Relaxed structures: Pnma MoO3(100) on I-4 Cu2ZnSnS4(100)

4 cells of MoO3(100) on 1 of Cu2ZnSnS4(100), with [011] along [010]; the film is strained by +3.4% and −2.3% in the plane and −1.0% along its normal. The learned potential PET-MAD placed the film on the substrate, for up to three pairs of terminations. DFT then relaxed up to 6 Å on each side of the interface, with the rest of the substrate held and the rest of the film rigid, and the same atoms of each slab alone.

The interface (18 Cu, 24 Mo, 72 O, 36 S, 9 Sn and 9 Zn atoms), relaxed in r2SCAN+rVV10:
168
Lattice="5.3958 0 0 0 10.7689 0 0 0 60.48" pbc="T T F"
S 1.843 4.797 7.756
S 3.369 6.274 7.86
Sn 2.123 8.341 8.97
Zn 5.387 5.524 9.146
Cu 2.264 3.329 9.346
Cu 0.347 10.395 9.736
S 1.499 1.409 10.278
S 4.068 4.079 10.431
S 4.008 9.297 10.443
S 1.252 6.74 10.654
Cu 2.706 5.37 11.749
Zn 2.773 10.751 11.742
Sn 0.036 2.68 11.834
Cu 5.345 8.118 11.896
S 4.066 6.667 13.101
S 1.294 9.521 13.111
S 4.011 1.289 13.227
S 1.458 4.083 13.21
Cu 0 0 14.506
Cu 2.698 2.692 14.506
Zn 0 5.385 14.506
Sn 2.698 8.077 14.506
S 1.393 1.3 15.777
S 3.968 4.085 15.811
S 1.305 6.684 15.934
S 4.125 9.469 15.899
Zn 2.698 0 17.204
Sn 0 2.692 17.204
Cu 2.698 5.385 17.204
Cu 0 8.077 17.204
S 4.091 6.684 18.475
S 1.27 9.469 18.509
S 4.003 1.3 18.632
S 1.428 4.085 18.597
Cu 0 0 19.902
Cu 2.698 2.692 19.902
Zn 0 5.385 19.902
Sn 2.698 8.077 19.902
S 1.393 1.3 21.173
S 3.968 4.085 21.207
S 1.305 6.684 21.329
S 4.125 9.469 21.295
Zn 2.698 0 22.6
Sn 0 2.692 22.6
Cu 2.698 5.385 22.6
Cu 0 8.077 22.6
S 4.091 6.684 23.87
S 1.27 9.469 23.905
S 4.003 1.3 24.027
S 1.428 4.085 23.993
Cu 0 0 25.298
Cu 2.698 2.692 25.298
Zn 0 5.385 25.298
Sn 2.698 8.077 25.298
S 1.382 1.289 26.576
S 3.94 4.084 26.589
S 1.322 6.685 26.703
S 4.095 9.521 26.689
Cu 0.067 8.16 27.929
Sn 5.334 2.653 27.986
Cu 2.718 5.425 28.033
Zn 2.593 10.74 28.076
S 4.176 6.776 29.125
S 1.346 4.077 29.299
S 1.365 9.323 29.388
S 3.905 1.343 29.527
Cu 5.041 10.364 30.234
Cu 3.07 3.207 30.421
Zn 0.06 5.538 30.616
Sn 3.291 8.382 30.886
S 3.577 4.76 31.849
S 2.035 6.277 31.8
O 4.159 1.487 33.126
O 1.416 9.501 33.127
O 1.153 3.952 33.183
O 4.37 7.167 33.219
Mo 4.206 1.402 34.804
Mo 1.479 4.067 34.829
Mo 1.507 9.479 34.816
Mo 4.228 6.808 34.87
O 0.07 0.156 35.039
O 2.77 2.854 35.032
O 0.071 5.551 35.055
O 2.75 5.573 35.134
O 2.772 8.258 35.077
O 2.735 0.192 35.266
O 0.025 2.851 35.353
O 0.086 8.281 35.378
O 1.378 4.244 37.127
O 4.064 6.931 37.12
O 4.061 1.548 37.175
O 1.375 9.636 37.173
O 1.34 1.592 37.392
O 4.035 4.28 37.371
O 1.342 6.96 37.386
O 4.034 9.662 37.386
Mo 2.575 0.352 37.641
Mo 5.263 3.03 37.636
Mo 2.575 5.723 37.639
Mo 5.285 8.443 37.636
O 2.662 0.261 39.301
O 5.36 2.953 39.301
O 2.662 5.646 39.301
O 5.36 8.338 39.301
O 5.361 0.263 39.877
O 2.663 2.955 39.877
O 5.361 5.647 39.877
O 2.663 8.339 39.877
Mo 5.288 0.349 41.547
Mo 2.59 3.041 41.547
Mo 5.288 5.733 41.547
Mo 2.59 8.425 41.547
O 3.996 1.512 41.804
O 1.298 4.204 41.804
O 3.996 6.897 41.804
O 1.298 9.589 41.804
O 1.351 1.502 42.023
O 4.049 4.194 42.023
O 1.351 6.887 42.023
O 4.049 9.579 42.023
O 0.033 0.151 43.891
O 2.731 2.843 43.891
O 0.033 5.535 43.891
O 2.731 8.228 43.891
O 2.781 0.133 44.112
O 0.083 2.825 44.112
O 2.781 5.518 44.112
O 0.083 8.21 44.112
Mo 1.51 1.319 44.37
Mo 4.208 4.011 44.37
Mo 1.51 6.704 44.37
Mo 4.208 9.396 44.37
O 1.433 1.406 46.038
O 4.131 4.099 46.038
O 1.433 6.791 46.038
O 4.131 9.483 46.038
O 4.132 1.407 46.619
O 1.434 4.1 46.619
O 4.132 6.792 46.619
O 1.434 9.484 46.619
Mo 4.219 1.331 48.285
Mo 1.522 4.023 48.285
Mo 4.219 6.715 48.285
Mo 1.522 9.407 48.285
O 0.048 0.09 48.546
O 2.746 2.782 48.546
O 0.048 5.474 48.546
O 2.746 8.166 48.546
O 2.717 0.121 48.753
O 0.019 2.813 48.753
O 2.717 5.506 48.753
O 0.019 8.198 48.753
O 4.061 1.468 50.642
O 1.363 4.16 50.642
O 4.061 6.853 50.642
O 1.363 9.545 50.642
O 1.323 1.501 50.87
O 4.02 4.193 50.87
O 1.323 6.885 50.87
O 4.02 9.578 50.87
Mo 2.584 0.289 51.125
Mo 5.282 2.981 51.125
Mo 2.584 5.673 51.125
Mo 5.282 8.365 51.125
O 2.667 0.196 52.785
O 5.365 2.888 52.785
O 2.667 5.58 52.785
O 5.365 8.272 52.785

The strained slab of Pnma MoO3(100) alone (24 Mo and 72 O atoms), relaxed in r2SCAN+rVV10:
96
Lattice="5.3958 0 0 0 10.7689 0 0 0 33.6" pbc="T T F"
O 4.145 1.506 7.051
O 1.45 4.204 7.054
O 4.145 6.891 7.055
O 1.443 9.579 7.054
Mo 4.233 1.427 8.711
Mo 1.536 4.119 8.713
Mo 4.234 6.81 8.714
Mo 1.536 9.503 8.713
O 0.053 0.176 8.973
O 2.753 2.867 8.973
O 0.053 5.559 8.977
O 2.751 8.252 8.976
O 2.715 0.219 9.181
O 0.02 2.913 9.182
O 2.716 5.604 9.184
O 0.017 8.296 9.183
O 4.057 1.572 11.071
O 1.359 4.265 11.073
O 4.056 6.956 11.072
O 1.357 9.648 11.072
O 1.314 1.603 11.278
O 4.012 4.295 11.279
O 1.313 6.987 11.28
O 4.011 9.68 11.279
Mo 2.583 0.41 11.54
Mo 5.28 3.102 11.541
Mo 2.581 5.795 11.541
Mo 5.279 8.488 11.541
O 2.663 0.315 13.204
O 5.361 3.008 13.204
O 2.663 5.7 13.204
O 5.361 8.392 13.204
O 5.362 0.317 13.78
O 2.664 3.009 13.78
O 5.362 5.701 13.78
O 2.664 8.393 13.78
Mo 5.289 0.403 15.449
Mo 2.591 3.095 15.449
Mo 5.289 5.788 15.449
Mo 2.591 8.48 15.449
O 3.997 1.566 15.707
O 1.299 4.259 15.707
O 3.997 6.951 15.707
O 1.299 9.643 15.707
O 1.353 1.556 15.925
O 4.05 4.249 15.925
O 1.353 6.941 15.925
O 4.05 9.633 15.925
O 0.034 0.205 17.794
O 2.732 2.897 17.794
O 0.034 5.59 17.794
O 2.732 8.282 17.794
O 2.782 0.187 18.015
O 0.084 2.88 18.015
O 2.782 5.572 18.015
O 0.084 8.264 18.015
Mo 1.511 1.374 18.272
Mo 4.209 4.066 18.272
Mo 1.511 6.758 18.272
Mo 4.209 9.45 18.272
O 1.434 1.461 19.94
O 4.132 4.153 19.94
O 1.434 6.845 19.94
O 4.132 9.537 19.94
O 4.133 1.462 20.521
O 1.435 4.154 20.521
O 4.133 6.846 20.521
O 1.435 9.538 20.521
Mo 4.221 1.385 22.187
Mo 1.523 4.077 22.187
Mo 4.221 6.769 22.187
Mo 1.523 9.461 22.187
O 0.049 0.144 22.449
O 2.747 2.836 22.449
O 0.049 5.528 22.449
O 2.747 8.22 22.449
O 2.718 0.175 22.655
O 0.02 2.868 22.655
O 2.718 5.56 22.655
O 0.02 8.252 22.655
O 4.062 1.522 24.545
O 1.364 4.215 24.545
O 4.062 6.907 24.545
O 1.364 9.599 24.545
O 1.324 1.555 24.773
O 4.021 4.247 24.773
O 1.324 6.939 24.773
O 4.021 9.632 24.773
Mo 2.585 0.343 25.028
Mo 5.283 3.035 25.028
Mo 2.585 5.727 25.028
Mo 5.283 8.419 25.028
O 2.668 0.25 26.688
O 5.366 2.942 26.688
O 2.668 5.634 26.688
O 5.366 8.326 26.688

The interface (18 Cu, 24 Mo, 72 O, 36 S, 9 Sn and 9 Zn atoms), relaxed in r2SCAN+rVV10:
168
Lattice="5.3958 0 0 0 10.7689 0 0 0 60.48" pbc="T T F"
S 1.429 9.623 7.841
S 3.938 6.584 7.906
Sn 2.661 8.156 9.155
Cu 0.255 10.191 9.548
Zn 5.148 5.97 9.605
Cu 2.686 2.675 10.373
S 1.24 1.166 10.699
S 4.138 4.163 10.751
S 1.423 6.748 10.849
S 4.058 9.38 10.829
Cu 2.729 5.372 12.126
Cu 0.019 8.05 12.11
Zn 2.709 10.719 12.124
Sn 0.029 2.676 12.214
S 4.102 6.687 13.426
S 1.262 9.462 13.464
S 3.975 1.28 13.588
S 1.463 4.11 13.56
Cu 0 0 14.852
Cu 2.698 2.692 14.852
Zn 0 5.385 14.852
Sn 2.698 8.077 14.852
S 1.393 1.3 16.123
S 3.968 4.085 16.157
S 4.125 9.469 16.245
S 1.305 6.684 16.279
Zn 2.698 0 17.55
Sn 0 2.692 17.55
Cu 2.698 5.385 17.55
Cu 0 8.077 17.55
S 4.091 6.684 18.82
S 1.428 4.085 18.943
S 1.27 9.469 18.855
S 4.003 1.3 18.977
Cu 0 0 20.248
Cu 2.698 2.692 20.248
Zn 0 5.385 20.248
Sn 2.698 8.077 20.248
S 1.393 1.3 21.518
S 3.968 4.085 21.553
S 4.125 9.469 21.641
S 1.305 6.684 21.675
Zn 2.698 0 22.946
Sn 0 2.692 22.946
Cu 2.698 5.385 22.946
Cu 0 8.077 22.946
S 4.091 6.684 24.216
S 1.428 4.085 24.339
S 1.27 9.469 24.251
S 4.003 1.3 24.373
Cu 0 0 25.644
Cu 2.698 2.692 25.644
Zn 0 5.385 25.644
Sn 2.698 8.077 25.644
S 1.366 1.304 26.906
S 3.983 4.043 26.928
S 4.128 9.505 27.017
S 1.343 6.651 27.06
Zn 2.742 0.101 28.344
Cu 0.055 8.091 28.271
Sn 0.032 2.728 28.412
Cu 2.685 5.25 28.374
S 4.092 6.709 29.414
S 1.299 9.538 29.551
S 1.344 4.131 29.803
S 3.889 1.444 29.907
Cu 5.012 10.495 30.712
Sn 2.663 8.082 30.976
Cu 2.523 2.827 31.2
Zn 5.244 6.636 31.418
S 1.906 6.105 32.009
S 4.593 8.856 32.124
O 4.612 0.873 33.104
O 2.127 3.128 33.06
O 4.534 5.861 33.137
O 1.833 8.956 33.121
Mo 4.675 0.764 34.782
Mo 1.987 3.38 34.774
Mo 4.669 6.099 34.83
Mo 1.979 8.867 34.813
O 0.515 7.391 34.904
O 0.585 2.025 35.049
O 3.202 4.677 35.035
O 3.286 10.108 35.012
O 0.535 4.673 35.22
O 3.219 7.397 35.211
O 3.265 2.002 35.309
O 0.554 10.106 35.274
O 4.568 0.632 37.141
O 1.865 3.322 37.099
O 4.56 6.014 37.068
O 1.859 8.703 37.079
O 1.846 0.589 37.349
O 4.535 3.3 37.348
O 1.835 5.991 37.336
O 4.528 8.679 37.335
Mo 3.079 1.833 37.595
Mo 0.393 4.519 37.59
Mo 3.074 7.229 37.589
Mo 0.367 9.925 37.593
O 3.166 1.924 39.256
O 0.468 4.616 39.256
O 3.166 7.308 39.256
O 0.468 10 39.256
O 0.468 1.922 39.831
O 3.166 4.615 39.831
O 0.468 7.307 39.831
O 3.166 9.999 39.831
Mo 0.395 1.836 41.501
Mo 3.093 4.528 41.501
Mo 0.395 7.221 41.501
Mo 3.093 9.913 41.501
O 4.499 0.673 41.758
O 1.801 3.365 41.758
O 4.499 6.057 41.758
O 1.801 8.749 41.758
O 1.855 0.683 41.977
O 4.553 3.375 41.977
O 1.855 6.067 41.977
O 4.553 8.759 41.977
O 0.536 2.034 43.845
O 3.234 4.726 43.845
O 0.536 7.418 43.845
O 3.234 10.111 43.845
O 3.284 2.052 44.066
O 0.586 4.744 44.066
O 3.284 7.436 44.066
O 0.586 10.128 44.066
Mo 2.013 0.866 44.324
Mo 4.711 3.558 44.324
Mo 2.013 6.25 44.324
Mo 4.711 8.942 44.324
O 1.936 0.778 45.992
O 4.634 3.471 45.992
O 1.936 6.163 45.992
O 4.634 8.855 45.992
O 4.635 0.777 46.573
O 1.937 3.47 46.573
O 4.635 6.162 46.573
O 1.937 8.854 46.573
Mo 4.723 0.854 48.239
Mo 2.025 3.547 48.239
Mo 4.723 6.239 48.239
Mo 2.025 8.931 48.239
O 0.551 2.095 48.5
O 3.249 4.787 48.5
O 0.551 7.48 48.5
O 3.249 10.172 48.5
O 3.22 2.063 48.707
O 0.522 4.756 48.707
O 3.22 7.448 48.707
O 0.522 10.14 48.707
O 4.564 0.717 50.597
O 1.866 3.409 50.597
O 4.564 6.101 50.597
O 1.866 8.794 50.597
O 1.826 0.684 50.825
O 4.524 3.376 50.825
O 1.826 6.069 50.825
O 4.524 8.761 50.825
Mo 3.087 1.896 51.079
Mo 0.389 4.589 51.079
Mo 3.087 7.281 51.079
Mo 0.389 9.973 51.079
O 3.17 1.989 52.739
O 0.472 4.681 52.739
O 3.17 7.374 52.739
O 0.472 10.066 52.739
